Relaxed point defects in Ga2Al4O9 (P-3c1)

Each is one defect in a periodic cell, named by the atoms that it adds and removes. Nearby atoms may have rearranged, and its site needn't be the most stable one. Unless it was free, the lattice is the bulk crystal's, which may come from another functional.

One interstitial K atom (Al32Ga16KO72, charge +1), loosely relaxed in r2SCAN:
121
Lattice="9.6691 0 0 4.8345 8.3737 0 0 0 13.1524" pbc="T T T"
K 9.659 8.369 0.004
Al 9.666 2.794 0.24
Al 4.853 2.876 0.27
Al 12.146 6.921 0.274
Al 7.162 6.96 0.274
O 7.901 0.126 1.06
O 0.942 1.455 1.076
O 3.193 2.599 1.059
O 8.033 2.648 1.075
O 5.55 4.343 1.091
O 10.356 4.286 1.074
O 3.4 5.585 1.092
O 8.241 5.664 1.057
O 5.548 6.826 1.092
O 2.965 0.051 1.277
O 5.807 1.592 1.272
O 10.565 6.743 1.283
Ga 9.64 0.016 1.921
Ga 2.418 4.159 1.921
Ga 7.275 4.209 1.919
Ga 4.839 0.008 2.345
Al 2.375 1.373 2.467
Al 7.251 1.449 2.466
Al 4.832 5.586 2.455
Al 9.711 5.566 2.466
O 1.489 0.004 3.35
O 8.896 1.337 3.283
O 1.648 2.855 3.283
O 6.504 2.9 3.348
O 3.954 4.179 3.286
O 8.79 4.196 3.282
O 6.492 5.529 3.284
O 11.34 5.482 3.35
O 13.722 7.051 3.286
O 6.402 0.047 3.407
O 4.017 1.341 3.403
O 8.921 7.005 3.405
Al 9.668 2.797 4.135
Al 4.838 2.823 4.165
Al 7.225 6.972 4.164
Al 12.107 6.966 4.166
Ga 9.667 0.004 4.685
Ga 7.25 4.193 4.683
Ga 12.086 4.191 4.684
Ga 4.832 0.005 4.898
O 5.606 1.583 5.541
O 10.426 1.57 5.495
O 3.379 2.767 5.516
O 8.226 2.752 5.494
O 5.514 4.086 5.511
O 10.349 4.066 5.494
O 8.003 5.739 5.516
O 12.861 5.748 5.512
O 5.793 6.927 5.511
O 10.648 6.919 5.54
O 7.913 8.259 5.54
O 12.787 8.256 5.517
Al 2.39 1.421 6.335
Al 7.28 1.412 6.334
Al 9.663 5.555 6.335
Al 4.833 5.587 6.353
Al 4.838 2.828 6.826
Al 9.667 2.796 6.808
Al 7.219 6.972 6.826
Al 12.11 6.962 6.827
O 1.714 0.127 7.646
O 6.587 0.125 7.621
O 3.852 1.464 7.621
O 8.707 1.456 7.649
O 1.639 2.635 7.65
O 6.498 2.645 7.644
O 8.987 4.298 7.649
O 11.121 5.616 7.645
O 8.894 6.801 7.621
O 4.151 4.317 7.667
O 6.273 5.632 7.666
O 4.074 6.813 7.667
Ga 4.832 0.006 8.263
Ga 9.668 0.006 8.476
Ga 7.25 4.191 8.474
Ga 12.083 4.193 8.476
Al 2.394 1.418 8.997
Al 7.276 1.411 8.996
Al 4.833 5.588 9.026
Al 9.663 5.56 8.997
O 8.176 0.005 9.813
O 5.581 1.382 9.757
O 3.16 2.9 9.813
O 7.994 5.481 9.809
O 10.485 7.043 9.757
O 8.103 8.34 9.759
O 0.778 1.331 9.876
O 8.009 2.853 9.875
O 5.709 4.188 9.878
O 10.546 4.203 9.876
O 12.852 5.526 9.879
O 5.606 7.047 9.879
Al 4.79 2.82 10.695
Al 9.666 2.795 10.706
Al 7.253 6.933 10.695
Al 12.127 7.008 10.695
Ga 4.836 0.006 10.817
Ga 7.224 4.172 11.239
Ga 12.081 4.221 11.241
Ga 4.862 8.365 11.241
O 3.943 1.646 11.89
O 8.697 6.78 11.877
O 11.531 8.333 11.886
O 8.95 1.553 12.071
O 6.261 2.721 12.101
O 11.1 2.795 12.071
O 8.949 4.035 12.069
O 4.143 4.098 12.086
O 6.466 5.734 12.087
O 11.306 5.783 12.104
O 13.557 6.928 12.087
O 6.602 8.256 12.104
Al 7.331 1.422 12.889
Al 2.354 1.461 12.891
Al 9.644 5.5 12.885
Al 4.832 5.585 12.92

One interstitial K atom (Al32Ga16KO72, charge -1), loosely relaxed in r2SCAN:
121
Lattice="9.6691 0 0 4.8345 8.3737 0 0 0 13.1524" pbc="T T T"
Al 4.766 2.871 0.208
Al 7.216 6.881 0.206
Al 12.189 6.999 0.204
Al 9.668 2.794 0.278
O 3.056 0.099 0.823
O 5.807 1.49 0.831
O 10.475 6.791 0.817
O 0.969 1.458 1.12
O 8.026 2.621 1.12
O 5.501 4.302 1.116
O 10.34 4.301 1.122
O 3.391 5.648 1.116
O 5.61 6.802 1.117
O 7.95 0.113 1.194
O 3.179 2.645 1.198
O 8.209 5.623 1.199
Ga 7.219 4.158 1.946
Ga 12.076 4.231 1.946
Ga 4.876 8.364 1.946
K 9.662 8.362 2.27
Al 7.327 1.36 2.532
Al 2.408 1.485 2.534
Al 9.595 5.525 2.538
Al 4.833 5.583 2.485
O 8.987 1.327 3.335
O 6.441 2.82 3.29
O 11.274 2.934 3.337
O 8.74 4.108 3.336
O 3.929 4.227 3.35
O 11.305 5.572 3.289
O 4.112 7.044 3.35
O 6.425 8.357 3.289
O 6.459 5.477 3.35
O 6.604 0.124 3.639
O 3.843 1.473 3.638
O 8.889 6.77 3.646
Al 4.806 2.833 4.217
Al 9.667 2.789 4.196
Al 7.228 6.932 4.218
Al 12.135 6.982 4.218
Ga 0.015 0.006 4.707
Ga 7.248 4.168 4.709
Ga 12.07 4.197 4.708
Ga 4.835 0.002 4.818
O 10.452 1.568 5.526
O 8.217 2.722 5.527
O 5.516 4.074 5.528
O 10.334 4.081 5.526
O 12.855 5.744 5.529
O 5.798 6.928 5.529
O 5.584 1.577 5.607
O 3.35 2.842 5.647
O 10.659 6.937 5.606
O 7.928 8.234 5.605
O 12.871 8.236 5.647
O 7.946 5.665 5.651
Al 2.416 1.416 6.361
Al 7.269 1.385 6.363
Al 4.833 5.582 6.373
Al 9.65 5.571 6.361
Al 4.836 2.816 6.863
Al 9.668 2.791 6.852
Al 7.228 6.967 6.864
Al 12.105 6.963 6.864
O 1.709 0.124 7.67
O 6.588 0.123 7.671
O 3.85 1.458 7.67
O 8.709 1.456 7.686
O 1.635 2.628 7.686
O 6.504 2.645 7.671
O 4.16 4.315 7.687
O 8.992 4.289 7.687
O 6.267 5.632 7.687
O 11.123 5.604 7.67
O 4.074 6.799 7.686
O 8.899 6.793 7.67
Ga 4.833 0 8.319
Ga 2.424 4.185 8.498
Ga 7.248 4.193 8.5
Ga 4.83 8.367 8.498
Al 2.385 1.406 9.024
Al 7.276 1.418 9.024
Al 9.675 5.549 9.023
Al 4.835 5.581 9.034
O 5.583 1.382 9.775
O 3.175 2.879 9.843
O 8.004 5.497 9.842
O 10.491 7.033 9.774
O 8.097 8.331 9.775
O 12.994 8.37 9.841
O 10.431 1.339 9.881
O 8.029 2.857 9.883
O 5.715 4.192 9.857
O 10.546 4.177 9.881
O 3.192 5.514 9.854
O 5.597 7.039 9.854
Al 4.825 2.827 10.729
Al 9.669 2.792 10.746
Al 7.223 6.952 10.727
Al 12.124 6.967 10.726
Ga 9.67 8.371 10.869
Ga 2.439 4.171 11.252
Ga 7.254 4.212 11.253
Ga 14.48 8.364 11.252
O 6.287 2.776 12.002
O 11.348 5.727 11.996
O 6.536 8.244 11.999
O 8.953 1.569 12.108
O 3.883 1.858 12.067
O 11.086 2.783 12.108
O 8.967 4.025 12.109
O 4.149 4.174 12.087
O 6.397 5.692 12.088
O 8.534 6.622 12.063
O 13.628 6.883 12.087
O 11.754 8.272 12.06
Al 2.339 1.406 12.889
Al 7.299 1.458 12.89
Al 9.7 5.514 12.889
Ga 4.834 0.007 13.013
Al 4.834 5.583 12.96

One interstitial K atom (Al32Ga16KO72, atomic moments summing to 1.1 μB), loosely relaxed in r2SCAN:
121
Lattice="9.6691 0 0 4.8345 8.3737 0 0 0 13.1524" pbc="T T T"
K 4.83 0.009 0.152
Al 9.663 2.801 0.218
Al 4.851 2.884 0.243
Al 12.14 6.927 0.244
Al 7.163 6.967 0.243
O 2.784 0.112 1.127
O 7.891 0.127 1.072
O 0.886 1.487 1.073
O 5.94 1.731 1.126
O 3.195 2.604 1.071
O 8.079 2.686 1.074
O 10.354 4.231 1.074
O 5.545 4.364 1.074
O 3.407 5.587 1.073
O 8.232 5.673 1.073
O 10.598 6.56 1.126
O 5.534 6.826 1.074
Ga 9.639 0.023 1.898
Ga 2.41 4.17 1.897
Ga 7.271 4.21 1.898
Al 2.366 1.385 2.436
Al 7.247 1.454 2.437
Al 4.828 5.592 2.435
Al 9.703 5.568 2.437
Ga 4.825 0.013 2.472
O 1.499 0.003 3.336
O 8.895 1.341 3.288
O 6.486 2.897 3.337
O 11.31 2.868 3.288
O 3.949 4.196 3.288
O 8.781 4.198 3.288
O 6.478 5.53 3.289
O 11.335 5.505 3.336
O 13.727 7.053 3.288
O 6.441 0.072 3.462
O 3.966 1.38 3.463
O 8.908 6.956 3.463
Al 9.662 2.802 4.125
Al 4.826 2.843 4.169
Al 7.212 6.967 4.169
Al 12.116 6.971 4.169
Ga 9.663 0.018 4.669
Ga 7.249 4.196 4.669
Ga 12.074 4.196 4.669
Ga 4.828 0.013 4.959
O 10.426 1.575 5.499
O 3.371 2.79 5.538
O 8.218 2.757 5.498
O 5.512 4.091 5.511
O 10.344 4.077 5.499
O 7.985 5.735 5.538
O 12.853 5.752 5.511
O 5.787 6.939 5.511
O 12.796 8.258 5.538
O 5.604 1.594 5.556
O 10.644 6.922 5.556
O 7.904 8.267 5.556
Al 2.387 1.434 6.343
Al 7.28 1.414 6.343
Al 4.828 5.594 6.347
Al 9.651 5.56 6.343
Al 4.834 2.833 6.831
Al 9.662 2.803 6.803
Al 7.215 6.98 6.831
Al 12.103 6.969 6.83
O 6.572 0.126 7.631
O 3.856 1.464 7.63
O 8.701 1.462 7.648
O 1.636 2.641 7.649
O 8.982 4.306 7.649
O 8.89 6.817 7.63
O 1.711 0.134 7.65
O 6.493 2.65 7.65
O 4.145 4.323 7.658
O 6.27 5.638 7.657
O 11.115 5.624 7.65
O 4.069 6.821 7.657
Ga 4.828 0.011 8.34
Ga 9.661 0.011 8.475
Ga 7.244 4.2 8.475
Ga 12.081 4.199 8.476
Al 2.391 1.418 9.002
Al 7.265 1.419 9.002
Al 4.828 5.594 9.014
Al 9.663 5.571 9.002
O 8.155 0.008 9.818
O 5.584 1.372 9.779
O 3.167 2.894 9.818
O 7.997 5.505 9.818
O 10.462 7.049 9.781
O 8.106 8.36 9.78
O 10.429 1.342 9.853
O 8.015 2.869 9.852
O 5.71 4.205 9.852
O 10.544 4.196 9.853
O 12.853 5.525 9.852
O 5.59 7.052 9.852
Al 4.812 2.826 10.696
Al 9.663 2.802 10.699
Al 7.233 6.964 10.696
Al 12.107 6.992 10.696
Ga 4.828 0.012 10.926
Ga 9.661 0.008 11.23
Ga 7.244 4.202 11.23
Ga 12.083 4.2 11.23
O 3.973 1.65 11.931
O 8.669 6.821 11.932
O 11.513 8.307 11.93
O 6.269 2.764 12.026
O 11.327 5.761 12.027
O 6.558 8.255 12.027
O 8.913 1.573 12.052
O 11.103 2.767 12.052
O 4.143 4.106 12.068
O 8.973 4.066 12.052
O 6.457 5.744 12.068
O 13.552 6.929 12.068
Al 2.344 1.413 12.906
Al 7.286 1.462 12.906
Al 9.69 5.53 12.907
Al 4.828 5.593 12.908
